Relaxed crystal structures

NiTi3O8 (Cmmm), relaxed in r2SCAN+U:
{"group": "Cmmm", "cell": {"a": 6.369, "b": 6.415, "c": 5.882}, "sites": [["Ni", "2a", 0, 0, 0], ["Ti", "2d", 0, 0, 0.5], ["Ti", "4l", 0, 0.5, 0.246], ["O", "4g", 0.2961, 0, 0], ["O", "4h", 0.3066, 0, 0.5], ["O", "8n", 0, 0.1917, 0.2428]]}

NiTi11O24 (Immm), relaxed in r2SCAN+U:
{"group": "Immm", "cell": {"a": 6.461, "b": 6.474, "c": 17.744}, "sites": [["Ni", "2a", 0, 0, 0], ["Ti", "2c", 0.5, 0.5, 0], ["Ti", "4i", 0, 0, 0.164], ["Ti", "4i", 0, 0, 0.3326], ["Ti", "4j", 0.5, 0, 0.0836], ["Ti", "4j", 0.5, 0, 0.2504], ["Ti", "4j", 0.5, 0, 0.4181], ["O", "4e", 0.2978, 0, 0], ["O", "4f", 0.196, 0.5, 0], ["O", "8m", 0.3051, 0, 0.1667], ["O", "8m", 0.3052, 0, 0.3343], ["O", "8l", 0, 0.1916, 0.0801], ["O", "8l", 0, 0.1955, 0.2489], ["O", "8l", 0, 0.1952, 0.4164]]}

CuTi11O24 (Immm), relaxed in r2SCAN+U:
{"group": "Immm", "cell": {"a": 6.494, "b": 6.492, "c": 17.786}, "sites": [["Cu", "2a", 0, 0, 0], ["Ti", "2c", 0.5, 0.5, 0], ["Ti", "4i", 0, 0, 0.1638], ["Ti", "4i", 0, 0, 0.3324], ["Ti", "4j", 0.5, 0, 0.0819], ["Ti", "4j", 0.5, 0, 0.2491], ["Ti", "4j", 0.5, 0, 0.4172], ["O", "4e", 0.3062, 0, 0], ["O", "4f", 0.1961, 0.5, 0], ["O", "8m", 0.3043, 0, 0.167], ["O", "8m", 0.3044, 0, 0.3336], ["O", "8l", 0, 0.197, 0.0837], ["O", "8l", 0, 0.196, 0.2498], ["O", "8l", 0, 0.1949, 0.4164]]}

NiTi11O24 (C222), relaxed in r2SCAN+U:
{"group": "C222", "cell": {"a": 16.026, "b": 9.509, "c": 5.343}, "sites": [["Ni", "2a", 0, 0, 0], ["Ti", "2c", 0.5, 0, 0.5], ["Ti", "4e", 0.3337, 0, 0], ["Ti", "4f", 0.1652, 0, 0.5], ["Ti", "4k", 0.25, 0.25, 0.2486], ["Ti", "8l", 0.0825, 0.2449, 0.7511], ["O", "4g", 0, 0.1957, 0], ["O", "4h", 0, 0.29, 0.5], ["O", "8l", 0.3342, 0.2092, 0.0053], ["O", "8l", 0.1665, 0.2055, 0.5072], ["O", "8l", 0.2508, 0.042, 0.2514], ["O", "8l", 0.0821, 0.0355, 0.7557], ["O", "8l", 0.4178, 0.0455, 0.7523]]}

CuTi11O24 (C222), relaxed in r2SCAN+U:
{"group": "C222", "cell": {"a": 16.092, "b": 9.521, "c": 5.363}, "sites": [["Cu", "2a", 0, 0, 0], ["Ti", "2c", 0.5, 0, 0.5], ["Ti", "4e", 0.3354, 0, 0], ["Ti", "4f", 0.1679, 0, 0.5], ["Ti", "4k", 0.25, 0.25, 0.243], ["Ti", "8l", 0.0838, 0.2441, 0.7452], ["O", "4g", 0, 0.1954, 0], ["O", "4h", 0, 0.2903, 0.5], ["O", "8l", 0.334, 0.209, 0.0002], ["O", "8l", 0.1669, 0.2073, 0.5007], ["O", "8l", 0.2519, 0.0425, 0.2505], ["O", "8l", 0.085, 0.0403, 0.7496], ["O", "8l", 0.4182, 0.0446, 0.752]]}

FeTi11O24 (Immm), relaxed in r2SCAN+U:
{"group": "Immm", "cell": {"a": 6.522, "b": 6.501, "c": 17.714}, "sites": [["Fe", "2a", 0, 0, 0], ["Ti", "2c", 0.5, 0.5, 0], ["Ti", "4i", 0, 0, 0.1664], ["Ti", "4i", 0, 0, 0.3336], ["Ti", "4j", 0.5, 0, 0.0816], ["Ti", "4j", 0.5, 0, 0.2491], ["Ti", "4j", 0.5, 0, 0.4174], ["O", "4e", 0.31, 0, 0], ["O", "4f", 0.1957, 0.5, 0], ["O", "8m", 0.3037, 0, 0.1673], ["O", "8m", 0.3055, 0, 0.3344], ["O", "8l", 0, 0.1918, 0.0804], ["O", "8l", 0, 0.1951, 0.2493], ["O", "8l", 0, 0.1944, 0.4163]]}

CmTi2O6 (C2/m), relaxed in r2SCAN+U:
{"group": "C2/m", "cell": {"a": 9.95, "b": 3.715, "c": 7.039, "beta": 120.4}, "sites": [["Cm", "2a", 0, 0, 0], ["Ti", "4i", 0.8278, 0, 0.3953], ["O", "4i", 0.9754, 0, 0.311], ["O", "4i", 0.6488, 0, 0.0995], ["O", "4i", 0.2751, 0, 0.4]]}

NiTi11O24 (Immm), relaxed in HSE06:
{"group": "Immm", "cell": {"a": 6.437, "b": 6.452, "c": 17.608}, "sites": [["Ni", "2a", 0, 0, 0], ["Ti", "2c", 0.5, 0.5, 0], ["Ti", "4i", 0, 0, 0.1639], ["Ti", "4i", 0, 0, 0.3325], ["Ti", "4j", 0.5, 0, 0.0836], ["Ti", "4j", 0.5, 0, 0.2504], ["Ti", "4j", 0.5, 0, 0.4181], ["O", "4e", 0.2975, 0, 0], ["O", "4f", 0.1954, 0.5, 0], ["O", "8m", 0.3055, 0, 0.1666], ["O", "8m", 0.3056, 0, 0.3343], ["O", "8l", 0, 0.1909, 0.08], ["O", "8l", 0, 0.1951, 0.249], ["O", "8l", 0, 0.1949, 0.4164]]}

NiTi11O24 (P2), relaxed in r2SCAN+U:
{"group": "P2", "cell": {"a": 13.573, "b": 5.471, "c": 4.902, "beta": 90.37}, "sites": [["Ni", "1a", 0, 0.1482, 0], ["Ti", "2e", 0.3312, 0.1725, -0.0024], ["Ti", "1b", 0, 0.838, 0.5], ["Ti", "2e", 0.3319, 0.8265, 0.4977], ["Ti", "1c", 0.5, 0.6721, 0], ["Ti", "2e", 0.1652, 0.6635, -0.0105], ["Ti", "1d", 0.5, 0.3247, 0.5], ["Ti", "2e", 0.1605, 0.3247, 0.4882], ["O", "2e", 0.085, 0.3839, 0.1615], ["O", "2e", 0.4233, 0.3816, 0.1681], ["O", "2e", 0.759, 0.3838, 0.1741], ["O", "2e", 0.0735, 0.1227, 0.6806], ["O", "2e", 0.4086, 0.1151, 0.668], ["O", "2e", 0.7446, 0.1174, 0.6716], ["O", "2e", 0.0895, 0.6211, 0.6599], ["O", "2e", 0.4232, 0.616, 0.6677], ["O", "2e", 0.7616, 0.6165, 0.6747], ["O", "2e", 0.0755, 0.9005, 0.1659], ["O", "2e", 0.4083, 0.8809, 0.1684], ["O", "2e", 0.7444, 0.881, 0.1728]]}

NiTi11O24 (Cmmm), relaxed in r2SCAN+U:
{"group": "Cmmm", "cell": {"a": 19.365, "b": 6.474, "c": 5.919}, "sites": [["Ni", "2a", 0, 0, 0], ["Ti", "2d", 0, 0, 0.5], ["Ti", "4g", 0.3326, 0, 0], ["Ti", "4h", 0.3324, 0, 0.5], ["Ti", "4l", 0, 0.5, 0.2466], ["Ti", "8o", 0.1647, 0, 0.2499], ["O", "4g", 0.0976, 0, 0], ["O", "4g", 0.2296, 0, 0], ["O", "4g", 0.4343, 0, 0], ["O", "4h", 0.1008, 0, 0.5], ["O", "4h", 0.2306, 0, 0.5], ["O", "4h", 0.4351, 0, 0.5], ["O", "8n", 0, 0.1918, 0.2433], ["O", "16r", 0.3329, 0.1952, 0.2499]]}

NiTi11O24 (Cmmm), relaxed in r2SCAN+U:
{"group": "Cmmm", "cell": {"a": 6.459, "b": 6.474, "c": 17.742}, "sites": [["Ni", "2a", 0, 0, 0], ["Ti", "2d", 0, 0, 0.5], ["Ti", "4k", 0, 0, 0.1631], ["Ti", "4k", 0, 0, 0.3317], ["Ti", "4l", 0, 0.5, 0.0816], ["Ti", "4l", 0, 0.5, 0.249], ["Ti", "4l", 0, 0.5, 0.4163], ["O", "4g", 0.2964, 0, 0], ["O", "4h", 0.3046, 0, 0.5], ["O", "8o", 0.3058, 0, 0.1647], ["O", "8o", 0.3045, 0, 0.3324], ["O", "8n", 0, 0.1917, 0.0798], ["O", "8n", 0, 0.1955, 0.248], ["O", "8n", 0, 0.1954, 0.416]]}
